Relaxed surfaces of Ti3GeC (Cmcm)

Miller indices refer to the conventional cell with roughly a = 3.2 Å, b = 10.5 Å, c = 8.2 Å. A slab's termination, or an adsorbate's site, needn't be the most stable one. Unless it was free, the lattice is the bulk crystal's, which may come from another functional.

A (130) slab (10 C, 10 Ge and 30 Ti atoms), relaxed in r2SCAN:
50
Lattice="7.1081 0 0 0 8.2601 0 0 0 25.2906" pbc="T T F"
Ge 2.039 6.195 7.227
Ti 7.036 4.539 7.766
Ti 4.607 6.195 7.779
Ti 7.036 7.851 7.766
C 5.034 0.022 7.916
C 5.034 4.108 7.916
Ge 0.945 2.065 8.116
Ti 2.98 0.357 8.211
Ti 2.98 3.773 8.211
Ti 5.431 2.065 8.457
Ge 6.949 6.195 9.739
Ti 2.503 6.195 9.92
Ti 4.932 4.503 10.077
Ti 4.932 7.887 10.077
C 2.844 0.009 10.274
C 2.844 4.121 10.274
Ti 0.781 0.414 10.486
Ti 0.781 3.716 10.486
Ti 3.272 2.065 10.568
Ge 5.899 2.065 10.957
Ge 4.776 6.195 12.101
Ti 2.744 4.488 12.344
Ti 0.325 6.195 12.336
Ti 2.744 7.902 12.344
C 0.677 0 12.645
C 0.677 4.13 12.645
Ti 5.718 0.358 12.947
Ti 5.718 3.772 12.947
Ti 1.029 2.065 12.955
Ge 3.686 2.065 13.189
Ge 2.563 6.195 14.333
Ti 5.19 6.195 14.723
Ti 0.573 4.544 14.805
Ti 0.573 7.846 14.805
C 5.618 4.139 15.017
C 5.618 8.251 15.017
Ti 3.53 0.373 15.213
Ti 3.53 3.757 15.213
Ti 5.96 2.065 15.371
Ge 1.513 2.065 15.552
Ti 3.031 6.195 16.833
Ti 5.483 4.487 17.08
Ti 5.483 7.903 17.08
Ge 0.409 6.195 17.174
C 3.428 4.153 17.374
C 3.428 8.238 17.374
Ti 1.426 0.409 17.525
Ti 3.855 2.065 17.512
Ti 1.426 3.721 17.525
Ge 6.423 2.065 18.064

A (010) slab (12 C, 12 Ge and 36 Ti atoms), relaxed in r2SCAN:
60
Lattice="6.3744 0 0 0 8.2601 0 0 0 30.5145" pbc="T T F"
Ge 6.357 6.195 7.493
Ge 4.792 2.065 7.61
Ti 4.812 4.491 8.639
Ti 4.812 7.899 8.639
Ti 1.566 4.57 8.684
Ti 1.566 7.821 8.684
Ti 3.224 2.065 9.634
Ti 6.34 2.065 9.649
C 3.189 4.152 9.947
C 3.189 8.238 9.947
C 0.001 0.005 9.983
C 0.001 4.125 9.983
Ti 0.014 6.195 10.508
Ti 3.175 6.195 10.521
Ti 4.78 0.335 11.374
Ti 1.599 0.358 11.364
Ti 1.599 3.772 11.364
Ti 4.78 3.795 11.374
Ge 3.19 2.065 12.628
Ge 6.373 2.065 12.632
Ge 1.593 6.195 12.639
Ge 4.782 6.195 12.635
Ti 0 4.502 13.906
Ti 3.188 4.5 13.906
Ti 0 7.888 13.906
Ti 3.188 7.89 13.906
Ti 1.594 2.065 14.759
Ti 4.78 2.065 14.758
C 1.593 -0.001 15.258
C 4.781 0.001 15.257
C 1.593 4.131 15.258
C 4.781 4.129 15.257
Ti 1.595 6.195 15.756
Ti 4.781 6.195 15.756
Ti 0 0.372 16.609
Ti 3.187 0.37 16.609
Ti 0 3.758 16.609
Ti 3.187 3.76 16.609
Ge 1.593 2.065 17.879
Ge 4.781 2.065 17.876
Ge 0.002 6.195 17.882
Ge 3.185 6.195 17.886
Ti 1.595 4.465 19.14
Ti 1.595 7.925 19.14
Ti 4.776 4.488 19.15
Ti 4.776 7.902 19.15
Ti 3.199 2.065 19.994
Ti 6.361 2.065 20.007
C 6.374 4.135 20.532
C 6.374 8.255 20.532
C 3.185 0.022 20.567
C 3.185 4.108 20.567
Ti 0.034 6.195 20.865
Ti 3.151 6.195 20.88
Ti 4.808 0.44 21.83
Ti 4.808 3.69 21.83
Ti 1.562 0.361 21.875
Ti 1.562 3.769 21.875
Ge 1.582 6.195 22.904
Ge 0.017 2.065 23.021

A (011) slab (8 C, 8 Ge and 24 Ti atoms), relaxed in r2SCAN:
40
Lattice="3.1872 0 0 0 13.3755 0 0 0 27.0879" pbc="T T F"
Ti 0 12.432 7.486
Ti 1.594 10.029 7.602
Ti 0 2.827 8.272
C 1.594 4.135 8.562
Ge 1.594 0.761 8.651
Ge 1.594 7.57 8.659
C 0 10.791 8.681
Ti 0 5.443 9.129
Ti 1.594 11.674 9.815
Ti 0 9.193 10.059
Ti 1.594 3.269 10.592
Ti 0 0.76 10.779
Ti 1.594 6.989 11.366
C 1.594 1.607 11.908
Ge 0 4.925 11.888
C 0 8.263 11.947
Ge 0 11.62 11.934
Ti 1.594 9.561 12.485
Ti 0 2.428 13.046
Ti 1.594 13.307 13.221
Ti 0 7.379 13.866
Ti 1.594 4.883 14.041
Ti 0 11.125 14.603
C 1.594 12.423 15.141
Ge 1.594 2.386 15.2
C 0 5.704 15.18
Ge 1.594 9.066 15.154
Ti 0 0.322 15.722
Ti 1.594 6.551 16.309
Ti 0 4.041 16.496
Ti 1.594 11.493 17.029
Ti 0 9.012 17.273
Ti 1.594 1.868 17.959
Ge 0 6.549 18.437
C 1.594 9.895 18.407
Ge 0 13.116 18.429
C 0 3.175 18.526
Ti 1.594 4.484 18.816
Ti 0 10.657 19.486
Ti 1.594 8.254 19.602

A (150) slab (12 C, 12 Ge and 36 Ti atoms), relaxed in r2SCAN:
60
Lattice="8.2601 0 0 0 9.5476 0 0 0 24.3862" pbc="T T F"
Ge 2.065 5.086 7.457
Ti 0.33 3.162 7.645
Ti 3.8 3.162 7.645
Ti 6.195 1.364 7.682
C 0.04 1.097 7.755
C 4.09 1.097 7.755
Ti 4.541 8.646 8.121
Ti 7.849 8.646 8.121
Ge 6.195 6.439 8.187
Ti 2.065 0.854 8.363
Ge 2.065 7.766 8.746
Ti 6.195 3.954 9.224
Ti 0.341 5.805 9.297
Ti 3.789 5.805 9.297
C 4.14 3.749 9.584
C 8.251 3.749 9.584
Ti 4.484 1.662 9.887
Ti 7.906 1.662 9.887
Ti 2.065 3.437 9.974
Ge 6.195 9.177 10.011
Ge 2.065 0.932 10.929
Ti 6.195 6.669 10.939
Ti 0.402 8.451 11.019
Ti 3.728 8.451 11.019
C 0.009 6.412 11.312
C 4.121 6.412 11.312
Ti 4.484 4.329 11.578
Ti 7.907 4.329 11.578
Ti 2.065 6.114 11.737
Ge 6.195 2.315 11.775
Ge 2.065 3.621 12.611
Ti 6.195 9.369 12.649
Ti 0.354 1.606 12.808
Ti 3.776 1.606 12.808
C 4.139 9.071 13.075
C 8.251 9.071 13.075
Ti 4.532 7.032 13.368
Ti 7.858 7.032 13.368
Ti 2.065 8.814 13.447
Ge 6.195 5.004 13.457
Ti 6.195 2.498 14.412
Ge 2.065 6.306 14.375
Ti 0.354 4.273 14.499
Ti 3.776 4.273 14.499
C 0.01 2.186 14.802
C 4.121 2.186 14.802
Ti 4.471 0.13 15.089
Ti 7.919 0.13 15.089
Ti 2.065 1.982 15.162
Ge 6.195 7.717 15.64
Ti 6.195 5.081 16.023
Ge 2.065 9.044 16.199
Ti 0.411 6.837 16.266
Ti 3.719 6.837 16.266
C 4.171 4.838 16.631
C 8.22 4.838 16.631
Ti 4.46 2.773 16.741
Ti 7.93 2.773 16.741
Ti 2.065 4.571 16.704
Ge 6.195 0.85 16.929
